Relaxed structures from a DFT study of SiH2(NMe2)2 adsorbed on TiN(111), with a full layer of NH in the places of the next N

They can include metastable forms and reference structures, such as a clean host or a free molecule. Learned potentials proposed many of the starting structures, and made any amorphous part.

A slab (C4H26N50O12SiTi48), relaxed in r2SCAN+rVV10 with the first 48 atoms held:
141
Lattice="10.3475 0 0 -5.1737 8.9612 0 0 0 31" pbc="T T F"
O 1.725 0 5
O 6.898 0 5
O -0.862 1.494 5
O 4.311 1.494 5
O 1.725 2.987 5
O 6.898 2.987 5
O -0.862 4.481 5
O 4.311 4.481 5
O -3.449 5.974 5
O 1.725 5.974 5
O -0.862 7.468 5
O 4.311 7.468 5
Ti 3.449 0 5.95
Ti 8.623 0 5.95
Ti 0.862 1.494 5.95
Ti 6.036 1.494 5.95
Ti -1.725 2.987 5.95
Ti 3.449 2.987 5.95
Ti 0.862 4.481 5.95
Ti 6.036 4.481 5.95
Ti -1.725 5.974 5.95
Ti 3.449 5.974 5.95
Ti -4.311 7.468 5.95
Ti 0.862 7.468 5.95
N 0 0 7.17
N 5.174 0 7.17
N 2.587 1.494 7.17
N 7.761 1.494 7.17
N 0 2.987 7.17
N 5.174 2.987 7.17
N -2.587 4.481 7.17
N 2.587 4.481 7.17
N 0 5.974 7.17
N 5.174 5.974 7.17
N -2.587 7.468 7.17
N 2.587 7.468 7.17
Ti 1.725 0 8.389
Ti 6.898 0 8.389
Ti -0.862 1.494 8.389
Ti 4.311 1.494 8.389
Ti 1.725 2.987 8.389
Ti 6.898 2.987 8.389
Ti -0.862 4.481 8.389
Ti 4.311 4.481 8.389
Ti -3.449 5.974 8.389
Ti 1.725 5.974 8.389
Ti -0.862 7.468 8.389
Ti 4.311 7.468 8.389
N 3.449 0 9.611
N 8.623 0.001 9.611
N 0.863 1.493 9.612
N 6.036 1.494 9.61
N -1.724 2.987 9.61
N 3.449 2.987 9.611
N 0.862 4.48 9.611
N 6.036 4.481 9.61
N -1.724 5.974 9.611
N 3.449 5.974 9.61
N -4.311 7.468 9.611
N 0.862 7.468 9.61
Ti 5.176 0.003 10.833
Ti 2.589 1.493 10.839
Ti 7.761 1.494 10.833
Ti -0.002 2.99 10.838
Ti 5.173 2.988 10.832
Ti -2.585 4.48 10.833
Ti 2.589 4.481 10.836
Ti 0.001 5.973 10.835
Ti 5.173 5.974 10.833
Ti -2.588 7.472 10.837
Ti 2.586 7.468 10.831
Ti -5.172 8.959 10.837
N 6.899 0.002 12.047
N -0.863 1.495 12.05
N 6.9 2.986 12.049
N 4.31 4.481 12.05
N -3.451 5.976 12.048
N -0.863 7.47 12.048
N 4.311 1.492 12.053
N 1.725 2.988 12.052
N -0.862 4.48 12.056
N 1.726 5.973 12.051
N 4.313 7.467 12.052
N -3.448 8.959 12.059
Ti 8.62 0.007 13.276
Ti 0.869 1.492 13.281
Ti 6.034 1.501 13.281
Ti -1.723 2.991 13.294
Ti 3.453 2.994 13.281
Ti 0.866 4.484 13.294
Ti 6.033 4.485 13.268
Ti -1.72 5.971 13.277
Ti 3.451 5.982 13.286
Ti -4.304 7.47 13.301
Ti 0.866 7.473 13.272
Ti -1.723 8.958 13.3
N 10.341 0.003 14.349
N 0.001 5.981 14.348
N 2.588 1.497 14.358
N 7.76 1.494 14.358
N 0.004 2.983 14.355
N 5.174 2.991 14.355
N 2.588 4.482 14.36
N 7.758 4.482 14.353
N 5.176 5.973 14.36
N -2.582 7.461 14.358
N 2.586 7.472 14.354
N 0.003 8.96 14.355
H 2.602 1.527 15.372
H 7.744 1.486 15.373
H 0.021 2.921 15.366
H 5.178 2.992 15.37
H 2.596 4.473 15.375
H 7.635 4.491 15.36
H 5.18 5.925 15.373
H -0.01 6.037 15.359
H -2.516 7.348 15.369
H 2.577 7.465 15.368
H 0.046 8.938 15.368
H 5.104 8.954 15.36
H -0.994 4.476 16.575
H -3.601 8.833 16.655
H -1.234 8.96 17.061
H 5.826 7.438 17.219
H 0.563 4.964 17.254
C -0.383 4.447 17.479
C -3.704 8.117 17.478
H 6.826 5.049 17.597
N -2.465 7.375 17.646
H -0.136 3.397 17.693
H -0.411 7.663 17.947
C -1.332 8.248 17.89
Si -2.576 5.838 18.434
H -3.991 8.671 18.386
N -1.074 5.051 18.597
H -1.43 8.832 18.818
H 0.632 5.643 19.702
C -0.294 5.062 19.817
H -3.116 5.958 19.823
H -0.008 4.042 20.105
H -0.87 5.496 20.635

A slab (C4H26N50O12SiTi48), relaxed in r2SCAN+rVV10 with the first 48 atoms held:
141
Lattice="10.3475 0 0 -5.1737 8.9612 0 0 0 31" pbc="T T F"
O 1.725 0 5
O 6.898 0 5
O -0.862 1.494 5
O 4.311 1.494 5
O 1.725 2.987 5
O 6.898 2.987 5
O -0.862 4.481 5
O 4.311 4.481 5
O -3.449 5.974 5
O 1.725 5.974 5
O -0.862 7.468 5
O 4.311 7.468 5
Ti 3.449 0 5.95
Ti 8.623 0 5.95
Ti 0.862 1.494 5.95
Ti 6.036 1.494 5.95
Ti -1.725 2.987 5.95
Ti 3.449 2.987 5.95
Ti 0.862 4.481 5.95
Ti 6.036 4.481 5.95
Ti -1.725 5.974 5.95
Ti 3.449 5.974 5.95
Ti -4.311 7.468 5.95
Ti 0.862 7.468 5.95
N 0 0 7.17
N 5.174 0 7.17
N 2.587 1.494 7.17
N 7.761 1.494 7.17
N 0 2.987 7.17
N 5.174 2.987 7.17
N -2.587 4.481 7.17
N 2.587 4.481 7.17
N 0 5.974 7.17
N 5.174 5.974 7.17
N -2.587 7.468 7.17
N 2.587 7.468 7.17
Ti 1.725 0 8.389
Ti 6.898 0 8.389
Ti -0.862 1.494 8.389
Ti 4.311 1.494 8.389
Ti 1.725 2.987 8.389
Ti 6.898 2.987 8.389
Ti -0.862 4.481 8.389
Ti 4.311 4.481 8.389
Ti -3.449 5.974 8.389
Ti 1.725 5.974 8.389
Ti -0.862 7.468 8.389
Ti 4.311 7.468 8.389
N 3.45 0.001 9.61
N 8.623 0 9.61
N 0.862 1.494 9.61
N 6.036 1.494 9.611
N -1.725 2.988 9.611
N 3.45 2.988 9.611
N 0.863 4.481 9.611
N 6.036 4.481 9.611
N -1.724 5.974 9.611
N 3.449 5.974 9.611
N -4.312 7.467 9.61
N 0.863 7.467 9.61
Ti 0 0.003 10.831
Ti 5.174 0 10.833
Ti 2.586 1.494 10.833
Ti 7.762 1.494 10.834
Ti 0 2.987 10.834
Ti 5.174 2.989 10.838
Ti -2.585 4.481 10.838
Ti 2.589 4.482 10.838
Ti 0 5.975 10.835
Ti 5.173 5.974 10.837
Ti -2.586 7.469 10.833
Ti 2.587 7.47 10.834
N 1.725 0.003 12.047
N 6.9 -0.001 12.05
N 4.311 1.494 12.049
N 4.31 7.468 12.049
N -0.862 1.495 12.052
N 1.725 2.986 12.051
N 6.899 2.989 12.053
N -0.864 4.481 12.053
N 4.312 4.481 12.058
N -3.448 5.972 12.051
N 1.726 5.975 12.051
N -0.862 7.468 12.052
Ti 3.456 0.005 13.283
Ti 8.629 0.002 13.284
Ti 0.865 1.496 13.285
Ti 6.044 1.493 13.275
Ti -1.725 2.992 13.289
Ti 3.451 2.99 13.29
Ti 0.859 4.482 13.275
Ti 6.035 4.487 13.296
Ti -1.724 5.981 13.291
Ti 3.451 5.975 13.293
Ti -4.309 7.475 13.268
Ti 0.867 7.47 13.283
N 5.176 2.98 14.348
N -2.585 7.471 14.343
N 5.177 0.002 14.354
N 2.588 1.492 14.359
N 7.761 1.493 14.357
N 0.001 2.989 14.357
N -2.588 4.484 14.364
N 2.583 4.48 14.356
N 0.004 5.974 14.354
N 5.177 5.981 14.356
N 2.589 7.468 14.36
N -5.17 8.96 14.355
H 2.575 1.473 15.373
H 7.759 1.476 15.371
H 5.196 2.914 15.358
H -0.001 2.969 15.371
H 2.509 4.467 15.368
H 7.753 4.492 15.38
H 0.014 5.955 15.367
H 5.18 6.045 15.369
H -2.67 7.494 15.353
H 2.584 7.479 15.375
H 5.186 8.934 15.37
H -0.002 8.954 15.369
H 4.286 4.386 16.543
H -1.524 6.678 16.963
H -3.734 7.574 16.975
H 5.894 4.128 17.232
H -1.085 5.005 17.333
H 2.921 6.32 17.427
C 4.871 4.428 17.47
C -1.446 5.948 17.77
N 4.863 5.755 18.049
H 4.45 3.695 18.172
Si 6.251 6.751 18.168
C 3.53 6.238 18.34
N -2.727 5.757 18.414
H -0.679 6.297 18.477
H 3.573 7.222 18.809
H 3.007 5.556 19.024
H 7.962 3.789 19.083
H -4.442 7.709 19.261
C -2.696 4.768 19.472
H 6.66 4.653 19.913
H -1.994 5.046 20.27

A slab (C4H26N50O12SiTi48), relaxed in r2SCAN+rVV10 with the first 48 atoms held:
141
Lattice="10.3475 0 0 -5.1737 8.9612 0 0 0 31" pbc="T T F"
O 1.725 0 5
O 6.898 0 5
O -0.862 1.494 5
O 4.311 1.494 5
O 1.725 2.987 5
O 6.898 2.987 5
O -0.862 4.481 5
O 4.311 4.481 5
O -3.449 5.974 5
O 1.725 5.974 5
O -0.862 7.468 5
O 4.311 7.468 5
Ti 3.449 0 5.95
Ti 8.623 0 5.95
Ti 0.862 1.494 5.95
Ti 6.036 1.494 5.95
Ti -1.725 2.987 5.95
Ti 3.449 2.987 5.95
Ti 0.862 4.481 5.95
Ti 6.036 4.481 5.95
Ti -1.725 5.974 5.95
Ti 3.449 5.974 5.95
Ti -4.311 7.468 5.95
Ti 0.862 7.468 5.95
N 0 0 7.17
N 5.174 0 7.17
N 2.587 1.494 7.17
N 7.761 1.494 7.17
N 0 2.987 7.17
N 5.174 2.987 7.17
N -2.587 4.481 7.17
N 2.587 4.481 7.17
N 0 5.974 7.17
N 5.174 5.974 7.17
N -2.587 7.468 7.17
N 2.587 7.468 7.17
Ti 1.725 0 8.389
Ti 6.898 0 8.389
Ti -0.862 1.494 8.389
Ti 4.311 1.494 8.389
Ti 1.725 2.987 8.389
Ti 6.898 2.987 8.389
Ti -0.862 4.481 8.389
Ti 4.311 4.481 8.389
Ti -3.449 5.974 8.389
Ti 1.725 5.974 8.389
Ti -0.862 7.468 8.389
Ti 4.311 7.468 8.389
N 3.449 0 9.611
N 8.623 0.001 9.609
N 0.863 1.494 9.61
N 6.036 1.494 9.61
N -1.725 2.989 9.611
N 3.449 2.987 9.611
N 0.862 4.481 9.611
N 6.036 4.481 9.611
N -1.725 5.974 9.612
N 3.45 5.974 9.61
N -4.311 7.467 9.611
N 0.862 7.468 9.61
Ti 0.002 0.001 10.832
Ti 5.173 0.001 10.834
Ti 2.587 1.494 10.834
Ti 7.76 1.494 10.833
Ti 0 2.989 10.836
Ti 5.174 2.988 10.836
Ti -2.586 4.482 10.84
Ti 2.59 4.481 10.834
Ti -0.001 5.975 10.838
Ti 5.174 5.975 10.835
Ti -2.587 7.469 10.838
Ti 2.589 7.47 10.831
N 6.899 0.002 12.048
N -0.863 1.494 12.049
N 1.726 2.987 12.05
N 1.726 5.974 12.047
N 4.312 7.468 12.049
N 1.725 0 12.051
N 4.311 1.494 12.052
N 6.899 2.988 12.052
N -0.863 4.482 12.057
N 4.312 4.481 12.053
N -3.447 5.974 12.055
N -0.864 7.468 12.054
Ti 3.455 0.003 13.288
Ti 8.627 0.005 13.28
Ti 0.867 1.492 13.279
Ti 6.04 1.5 13.282
Ti -1.723 2.992 13.289
Ti 3.449 2.99 13.286
Ti 0.862 4.483 13.283
Ti 6.031 4.487 13.285
Ti -1.718 5.978 13.302
Ti 3.447 5.978 13.284
Ti -4.31 7.47 13.281
Ti 0.867 7.476 13.275
N 0.003 2.983 14.348
N 2.585 7.474 14.345
N 0 0 14.355
N 5.177 0.002 14.356
N 2.586 1.494 14.359
N 7.762 1.495 14.357
N 5.174 2.988 14.356
N 2.582 4.481 14.354
N 7.758 4.48 14.36
N 0.008 5.979 14.355
N 5.171 5.976 14.358
N -2.587 7.469 14.361
H 2.576 1.484 15.373
H 7.756 1.474 15.371
H 0.014 2.943 15.359
H 5.173 2.951 15.369
H 2.565 4.477 15.369
H 7.696 4.465 15.373
H 0.101 6.008 15.365
H 5.151 5.996 15.372
H -2.619 7.469 15.375
H 2.592 7.457 15.359
H 5.162 8.947 15.369
H 0.01 8.952 15.371
H -0.821 4.577 16.59
H 2.871 6.185 16.843
H 4.203 4.306 17.009
H -0.972 7.107 17.1
H 3.667 2.704 17.537
H 0.422 3.665 17.465
C -0.297 4.482 17.55
C 3.897 3.723 17.88
N 0.388 5.704 17.92
Si 2.091 5.842 18.067
C -0.498 6.842 18.056
H -1.037 4.207 18.314
H 0.055 7.714 18.411
N 2.746 4.329 18.515
H 4.753 3.656 18.566
H -1.299 6.631 18.777
H 2.271 6.967 19.034
H 1.984 2.574 19.403
C 2.271 3.6 19.672
H 1.394 4.092 20.096
H 3.04 3.535 20.454

A slab (C4H26N50O12SiTi48), relaxed in r2SCAN+rVV10 with the first 48 atoms held:
141
Lattice="10.3475 0 0 -5.1737 8.9612 0 0 0 31" pbc="T T F"
O 1.725 0 5
O 6.898 0 5
O -0.862 1.494 5
O 4.311 1.494 5
O 1.725 2.987 5
O 6.898 2.987 5
O -0.862 4.481 5
O 4.311 4.481 5
O -3.449 5.974 5
O 1.725 5.974 5
O -0.862 7.468 5
O 4.311 7.468 5
Ti 3.449 0 5.95
Ti 8.623 0 5.95
Ti 0.862 1.494 5.95
Ti 6.036 1.494 5.95
Ti -1.725 2.987 5.95
Ti 3.449 2.987 5.95
Ti 0.862 4.481 5.95
Ti 6.036 4.481 5.95
Ti -1.725 5.974 5.95
Ti 3.449 5.974 5.95
Ti -4.311 7.468 5.95
Ti 0.862 7.468 5.95
N 0 0 7.17
N 5.174 0 7.17
N 2.587 1.494 7.17
N 7.761 1.494 7.17
N 0 2.987 7.17
N 5.174 2.987 7.17
N -2.587 4.481 7.17
N 2.587 4.481 7.17
N 0 5.974 7.17
N 5.174 5.974 7.17
N -2.587 7.468 7.17
N 2.587 7.468 7.17
Ti 1.725 0 8.389
Ti 6.898 0 8.389
Ti -0.862 1.494 8.389
Ti 4.311 1.494 8.389
Ti 1.725 2.987 8.389
Ti 6.898 2.987 8.389
Ti -0.862 4.481 8.389
Ti 4.311 4.481 8.389
Ti -3.449 5.974 8.389
Ti 1.725 5.974 8.389
Ti -0.862 7.468 8.389
Ti 4.311 7.468 8.389
N 3.45 0.001 9.611
N 8.622 0.001 9.61
N 0.863 1.494 9.611
N 6.036 1.494 9.612
N -1.724 2.987 9.611
N 3.449 2.987 9.611
N 0.862 4.481 9.61
N 6.036 4.481 9.61
N -1.724 5.974 9.611
N 3.449 5.975 9.61
N -4.311 7.468 9.61
N 0.862 7.469 9.611
Ti 0 0.001 10.834
Ti 5.172 -0.001 10.839
Ti 2.586 1.493 10.837
Ti 7.762 1.494 10.837
Ti 0.001 2.989 10.834
Ti 5.176 2.991 10.836
Ti 2.587 4.483 10.833
Ti 7.759 4.477 10.834
Ti 0.001 5.975 10.835
Ti 5.171 5.973 10.831
Ti -2.586 7.472 10.836
Ti 2.587 7.47 10.834
N 1.723 2.987 12.049
N -0.862 4.479 12.049
N 6.896 5.972 12.044
N 4.31 7.468 12.048
N 1.727 0.002 12.055
N 6.898 -0.001 12.052
N -0.863 1.496 12.053
N 4.309 1.49 12.052
N 6.899 2.99 12.056
N 4.314 4.483 12.052
N 1.725 5.975 12.051
N -0.862 7.472 12.056
Ti 8.622 0.003 13.283
Ti 0.861 1.494 13.286
Ti 6.038 1.501 13.278
Ti -1.724 2.994 13.291
Ti 3.451 2.993 13.27
Ti 0.868 4.481 13.283
Ti 6.039 4.488 13.298
Ti -1.716 5.981 13.268
Ti 3.453 5.977 13.283
Ti -4.311 7.474 13.27
Ti 0.866 7.471 13.289
Ti -1.727 8.959 13.314
N 5.176 0.004 14.363
N 2.588 1.5 14.358
N 7.76 1.494 14.356
N 0.001 2.989 14.36
N 5.17 2.986 14.351
N -2.582 4.492 14.353
N 2.588 4.479 14.354
N 0.002 5.971 14.35
N 5.178 5.979 14.361
N -2.591 7.459 14.351
N 2.589 7.469 14.36
N 5.171 8.959 14.352
H -2.706 7.298 15.348
H 5.203 0.026 15.377
H 7.757 1.459 15.37
H 2.59 1.573 15.369
H 5.126 2.939 15.362
H -0.002 2.979 15.375
H 2.59 4.475 15.369
H -2.563 4.553 15.364
H -0.003 5.935 15.363
H 5.174 6.033 15.375
H 2.59 7.453 15.374
H 5.162 8.935 15.366
H -3.017 8.948 16.62
H -1.027 7.448 16.683
H 5.895 4.342 16.829
H 7.248 3.215 16.903
C 6.464 3.697 17.502
C -1.392 7.049 17.636
C -3.3 8.532 17.593
H -1.094 5.999 17.697
N -2.842 7.155 17.703
H -4.389 8.572 17.671
H 5.795 2.903 17.868
H 2.296 0.219 18.378
H -0.892 7.599 18.449
N 7.019 4.463 18.597
H 5.232 6.41 18.553
Si 6.668 6.118 18.807
H -1.632 3.262 18.959
C 7.847 3.68 19.488
H 7.286 2.838 19.915
H -3.322 6.407 20.229
H -2.134 4.295 20.31

A slab (C4H26N50O12SiTi48), relaxed in rev-vdW-DF2 with the first 48 atoms held:
141
Lattice="10.362 0 0 -5.181 8.9737 0 0 0 31.0434" pbc="T T F"
O 1.727 0 5.007
O 6.908 0 5.007
O -0.863 1.496 5.007
O 4.317 1.496 5.007
O 1.727 2.991 5.007
O 6.908 2.991 5.007
O -0.863 4.487 5.007
O 4.317 4.487 5.007
O -3.454 5.982 5.007
O 1.727 5.982 5.007
O -0.863 7.479 5.007
O 4.317 7.479 5.007
Ti 3.454 0 5.958
Ti 8.635 0 5.958
Ti 0.863 1.496 5.958
Ti 6.045 1.496 5.958
Ti -1.727 2.991 5.958
Ti 3.454 2.991 5.958
Ti 0.863 4.487 5.958
Ti 6.045 4.487 5.958
Ti -1.727 5.982 5.958
Ti 3.454 5.982 5.958
Ti -4.317 7.479 5.958
Ti 0.863 7.479 5.958
N 0 0 7.18
N 5.181 0 7.18
N 2.591 1.496 7.18
N 7.772 1.496 7.18
N 0 2.991 7.18
N 5.181 2.991 7.18
N -2.591 4.487 7.18
N 2.591 4.487 7.18
N 0 5.982 7.18
N 5.181 5.982 7.18
N -2.591 7.479 7.18
N 2.591 7.479 7.18
Ti 1.727 0 8.401
Ti 6.908 0 8.401
Ti -0.863 1.496 8.401
Ti 4.317 1.496 8.401
Ti 1.727 2.991 8.401
Ti 6.908 2.991 8.401
Ti -0.863 4.487 8.401
Ti 4.317 4.487 8.401
Ti -3.454 5.982 8.401
Ti 1.727 5.982 8.401
Ti -0.863 7.479 8.401
Ti 4.317 7.479 8.401
N 3.454 0.001 9.624
N 8.636 0.001 9.624
N 0.864 1.496 9.625
N 6.045 1.497 9.623
N -1.726 2.992 9.624
N 3.454 2.992 9.624
N 0.864 4.487 9.624
N 6.045 4.488 9.623
N -1.727 5.983 9.624
N 3.454 5.983 9.623
N -4.317 7.479 9.624
N 0.863 7.479 9.623
Ti 5.184 0.004 10.849
Ti 7.772 1.497 10.849
Ti 5.181 2.993 10.848
Ti 5.18 5.984 10.85
Ti 2.591 7.479 10.848
Ti 0.002 -0.001 10.852
Ti 2.592 1.497 10.853
Ti -0.001 2.994 10.853
Ti -2.589 4.487 10.851
Ti 2.593 4.489 10.851
Ti 0.001 5.983 10.851
Ti -2.591 7.482 10.853
N 6.908 0.002 12.064
N -0.864 1.498 12.066
N 4.318 1.495 12.069
N 1.727 2.993 12.068
N 6.909 2.991 12.065
N -0.863 4.487 12.072
N 4.317 4.488 12.066
N -3.454 5.985 12.066
N 1.728 5.982 12.067
N -0.864 7.48 12.065
N 4.32 7.478 12.068
N -3.452 8.972 12.073
Ti 8.633 0.007 13.292
Ti 0.869 1.494 13.295
Ti 6.043 1.503 13.298
Ti -1.726 2.995 13.308
Ti 3.457 2.998 13.296
Ti 0.867 4.489 13.307
Ti 6.041 4.491 13.285
Ti -1.724 5.98 13.298
Ti 3.455 5.99 13.3
Ti -4.31 7.479 13.315
Ti 0.866 7.484 13.288
Ti -1.726 8.971 13.311
N 5.183 -0.001 14.381
N 10.357 0.004 14.375
N 2.591 1.499 14.382
N 7.771 1.497 14.385
N 0.004 2.987 14.381
N 5.181 2.995 14.381
N 2.591 4.489 14.386
N 7.769 4.488 14.379
N 0.002 5.99 14.374
N 5.183 5.982 14.386
N -2.586 7.473 14.386
N 2.589 7.482 14.381
H 2.609 1.53 15.405
H 7.756 1.486 15.409
H 0.018 2.927 15.402
H 5.183 2.998 15.406
H 2.6 4.482 15.41
H 7.658 4.491 15.397
H 5.182 5.942 15.409
H 0.006 6.035 15.395
H -2.521 7.394 15.409
H 2.581 7.48 15.405
H 0.03 8.956 15.404
H 5.124 8.969 15.396
H -0.99 4.491 16.671
H 1.573 0.026 16.782
H 3.985 0.126 17.219
H 0.566 5.047 17.337
H 5.831 7.574 17.307
C -0.375 4.511 17.582
H 6.848 5.145 17.607
C -3.705 8.248 17.585
N -2.463 7.496 17.722
H -0.098 3.468 17.834
C -1.325 8.352 18.022
H -0.405 7.752 18.081
Si -2.593 5.932 18.486
H -3.988 8.777 18.52
N -1.086 5.136 18.681
H -1.44 8.907 18.978
H 0.606 5.791 19.795
C -0.318 5.19 19.912
H -3.17 6.045 19.869
H -0.013 4.175 20.228
H -0.913 5.633 20.721

A slab (C4H26N50O12SiTi48), relaxed in vdW-DF2 with the first 48 atoms held:
141
Lattice="10.6041 0 0 -5.3021 9.1834 0 0 0 31.7688" pbc="T T F"
O 1.768 0 5.124
O 7.069 0 5.124
O -0.883 1.531 5.124
O 4.418 1.531 5.124
O 1.768 3.061 5.124
O 7.069 3.061 5.124
O -0.883 4.592 5.124
O 4.418 4.592 5.124
O -3.535 6.122 5.124
O 1.768 6.122 5.124
O -0.883 7.653 5.124
O 4.418 7.653 5.124
Ti 3.534 0 6.098
Ti 8.837 0 6.098
Ti 0.883 1.531 6.098
Ti 6.186 1.531 6.098
Ti -1.768 3.061 6.098
Ti 3.534 3.061 6.098
Ti 0.883 4.592 6.098
Ti 6.186 4.592 6.098
Ti -1.768 6.122 6.098
Ti 3.534 6.122 6.098
Ti -4.418 7.653 6.098
Ti 0.883 7.653 6.098
N 0 0 7.348
N 5.302 0 7.348
N 2.651 1.531 7.348
N 7.953 1.531 7.348
N 0 3.061 7.348
N 5.302 3.061 7.348
N -2.651 4.592 7.348
N 2.651 4.592 7.348
N 0 6.122 7.348
N 5.302 6.122 7.348
N -2.651 7.653 7.348
N 2.651 7.653 7.348
Ti 1.768 0 8.597
Ti 7.069 0 8.597
Ti -0.883 1.531 8.597
Ti 4.418 1.531 8.597
Ti 1.768 3.061 8.597
Ti 7.069 3.061 8.597
Ti -0.883 4.592 8.597
Ti 4.418 4.592 8.597
Ti -3.535 6.122 8.597
Ti 1.768 6.122 8.597
Ti -0.883 7.653 8.597
Ti 4.418 7.653 8.597
N 3.534 0 9.848
N 8.837 0.001 9.847
N 0.884 1.53 9.848
N 6.186 1.531 9.847
N -1.766 3.062 9.847
N 3.534 3.062 9.847
N 0.884 4.591 9.848
N 6.186 4.593 9.847
N -1.767 6.122 9.847
N 3.535 6.123 9.847
N -4.418 7.653 9.848
N 0.883 7.653 9.847
Ti 5.305 0.003 11.101
Ti 2.653 1.532 11.105
Ti 7.953 1.531 11.102
Ti -0.001 3.064 11.105
Ti 5.302 3.062 11.1
Ti -2.649 4.591 11.102
Ti 2.653 4.593 11.104
Ti 0.001 6.123 11.103
Ti 5.301 6.123 11.102
Ti -2.652 7.657 11.105
Ti 2.651 7.654 11.1
Ti -5.301 9.182 11.104
N 7.07 0.001 12.344
N -0.885 1.532 12.345
N 4.419 1.53 12.347
N 1.768 3.062 12.346
N 7.07 3.06 12.344
N -0.884 4.591 12.349
N 4.417 4.592 12.345
N -3.536 6.124 12.343
N 1.769 6.122 12.346
N -0.884 7.654 12.343
N 4.42 7.652 12.347
N -3.534 9.182 12.351
Ti 8.835 0.006 13.608
Ti 0.889 1.529 13.609
Ti 6.184 1.538 13.614
Ti -1.766 3.064 13.623
Ti 3.537 3.067 13.613
Ti 0.887 4.594 13.62
Ti 6.183 4.596 13.601
Ti -1.764 6.12 13.61
Ti 3.535 6.13 13.616
Ti -4.411 7.654 13.629
Ti 0.886 7.659 13.606
Ti -1.766 9.181 13.624
N 10.6 0.002 14.69
N 2.652 1.532 14.696
N 7.952 1.532 14.698
N 0.003 3.057 14.694
N 5.302 3.064 14.695
N 2.651 4.593 14.699
N 7.95 4.592 14.691
N 0.001 6.128 14.686
N 5.304 6.122 14.699
N -2.647 7.647 14.695
N 2.649 7.656 14.694
N 0.001 9.182 14.695
H 10.567 0 15.707
H 7.942 1.522 15.717
H 2.661 1.552 15.715
H 0.015 3.015 15.712
H 5.306 3.069 15.715
H 2.657 4.589 15.719
H 7.87 4.597 15.707
H 5.306 6.092 15.718
H 0.004 6.163 15.704
H -2.595 7.582 15.713
H 2.644 7.656 15.714
H 0.018 9.173 15.714
H -1.047 4.571 17.094
H 1.63 0.01 17.212
H 4.056 0.084 17.606
H 0.492 5.199 17.707
H 6.006 7.775 17.715
C -0.417 4.639 17.981
H 7.051 5.301 18.003
C -3.775 8.438 17.998
N -2.523 7.666 18.128
H -0.103 3.622 18.258
C -1.362 8.529 18.409
H -0.451 7.93 18.452
Si -2.653 6.085 18.885
H -4.052 8.952 18.933
N -1.141 5.278 19.088
H -1.46 9.082 19.358
H 0.556 5.995 20.171
C -0.342 5.377 20.318
H -3.244 6.19 20.25
H -0.011 4.383 20.644
H -0.932 5.819 21.121
